Relaxed crystal structures

SiP2O7 (P21/c), relaxed in r2SCAN:
{"group": "P2_1/c", "cell": {"a": 4.307, "b": 7.156, "c": 6.295, "beta": 103.79}, "sites": [["Si", "2a", 0, 0, 0], ["P", "4e", 0.3871, 0.1117, 0.6833], ["O", "2d", 0.5, 0, 0.5], ["O", "4e", 0.1495, 0.5107, 0.2626], ["O", "4e", 0.2359, 0.207, 0.0914], ["O", "4e", 0.3101, 0.6434, 0.639]]}

LiGaSi2O6 (C2), relaxed in r2SCAN:
{"group": "I2", "cell": {"a": 8.754, "b": 8.742, "c": 8.665, "beta": 88.6}, "sites": [["Li", "4c", 0.2251, 0.22, 0.2239], ["Ga", "4c", 0.5058, -0.0027, 0.2505], ["Si", "4c", 0.2434, -0.005, 0.4977], ["Si", "2b", 0, 0.242, 0.5], ["Si", "2b", 0, 0.7559, 0.5], ["O", "4c", 0.1369, 0.1326, 0.4225], ["O", "4c", 0.1663, 0.4171, 0.1488], ["O", "4c", 0.4212, 0.1548, 0.1375], ["O", "4c", 0.8688, 0.8649, 0.4289], ["O", "4c", 0.8524, 0.5677, 0.1218], ["O", "4c", 0.5726, 0.8386, 0.1356]]}

LiGaSi2O6 (Cc), relaxed in r2SCAN:
{"group": "Cc", "cell": {"a": 9.004, "b": 16.125, "c": 4.927, "beta": 90.13}, "sites": [["Li", "4a", 0.006, 0.2895, 0.55], ["Ga", "4a", 0.168, 0.2103, 0.0599], ["Si", "4a", 0.8406, 0.2178, 0.0626], ["Si", "4a", -0.0085, 0.0553, 0.1899], ["O", "4a", 0.9915, 0.2499, -0.0896], ["O", "4a", 0.1465, 0.1021, 0.1365], ["O", "4a", 0.8544, 0.1194, 0.1273], ["O", "4a", 0.1919, 0.2671, 0.3844], ["O", "4a", 0.8298, 0.2681, 0.3501], ["O", "4a", -0.0251, 0.0267, 0.5033]]}

LiGaSi2O6 (Cc), relaxed in r2SCAN:
{"group": "Cc", "cell": {"a": 8.971, "b": 15.07, "c": 5.026, "beta": 84.52}, "sites": [["Li", "4a", 0.204, 0.1512, 0.57], ["Ga", "4a", 0.0367, 0.2508, 0.0659], ["Si", "4a", 0.7085, 0.1841, 0.0791], ["Si", "4a", -0.0425, 0.0592, -0.0346], ["O", "4a", 1.085, 0.3372, -0.1763], ["O", "4a", 0.0723, 0.1402, 0.8923], ["O", "4a", 0.7861, 0.0923, -0.0377], ["O", "4a", 0.1408, 0.2532, 0.3564], ["O", "4a", 0.8363, 0.2515, 0.1773], ["O", "4a", -0.0087, 0.0225, 0.2589]]}

LiInSi2O6 (Cc), relaxed in r2SCAN:
{"group": "Cc", "cell": {"a": 9.361, "b": 16.412, "c": 5.089, "beta": 89.44}, "sites": [["Li", "4a", 0, 0.2804, 0.56], ["In", "4a", 0.1545, 0.1948, 0.061], ["Si", "4a", 0.8264, 0.2265, 0.0736], ["Si", "4a", 0.9302, 0.0524, 0.1796], ["O", "4a", 0.9715, 0.2492, 0.9094], ["O", "4a", 0.0935, 0.0814, 0.1459], ["O", "4a", 0.8219, 0.1292, 0.1327], ["O", "4a", 0.1806, 0.2494, 0.4238], ["O", "4a", 0.8334, 0.2755, 0.3545], ["O", "4a", 0.8937, 0.0195, 0.4728]]}

LiSbSi2O6 (Cc), relaxed in r2SCAN:
{"group": "Cc", "cell": {"a": 8.39, "b": 14.456, "c": 4.978, "beta": 91.02}, "sites": [["Li", "4a", 0, 0.2701, 0.56], ["Sb", "4a", 0.1333, 0.1214, 0.0448], ["Si", "4a", 0.8033, 0.243, 0.063], ["Si", "4a", 0.7624, 0.0527, 0.2347], ["O", "4a", 0.9691, 0.2153, 0.9125], ["O", "4a", -0.0478, 0.0643, 0.2581], ["O", "4a", 0.6906, 0.1502, 0.1149], ["O", "4a", 0.1839, 0.1955, 0.3724], ["O", "4a", 0.8271, 0.2925, 0.3476], ["O", "4a", 0.6979, 0.0284, 0.5318]]}

LiGaSi2O6 (Cc), relaxed in r2SCAN:
{"group": "Cc", "cell": {"a": 9.009, "b": 16.191, "c": 4.991, "beta": 90.05}, "sites": [["Li", "4a", 0.006, 0.2824, 0.55], ["Ga", "4a", 0.1653, 0.2075, 0.0533], ["Si", "4a", 0.8376, 0.2229, 0.0592], ["Si", "4a", 0.9748, 0.055, 0.036], ["O", "4a", 0.9911, 0.2542, 0.9164], ["O", "4a", 0.134, 0.0983, 0.0774], ["O", "4a", 0.844, 0.1232, 0.0938], ["O", "4a", 0.1901, 0.253, 0.3901], ["O", "4a", 0.8287, 0.265, 0.3562], ["O", "4a", 0.9523, 0.0233, 0.7311]]}
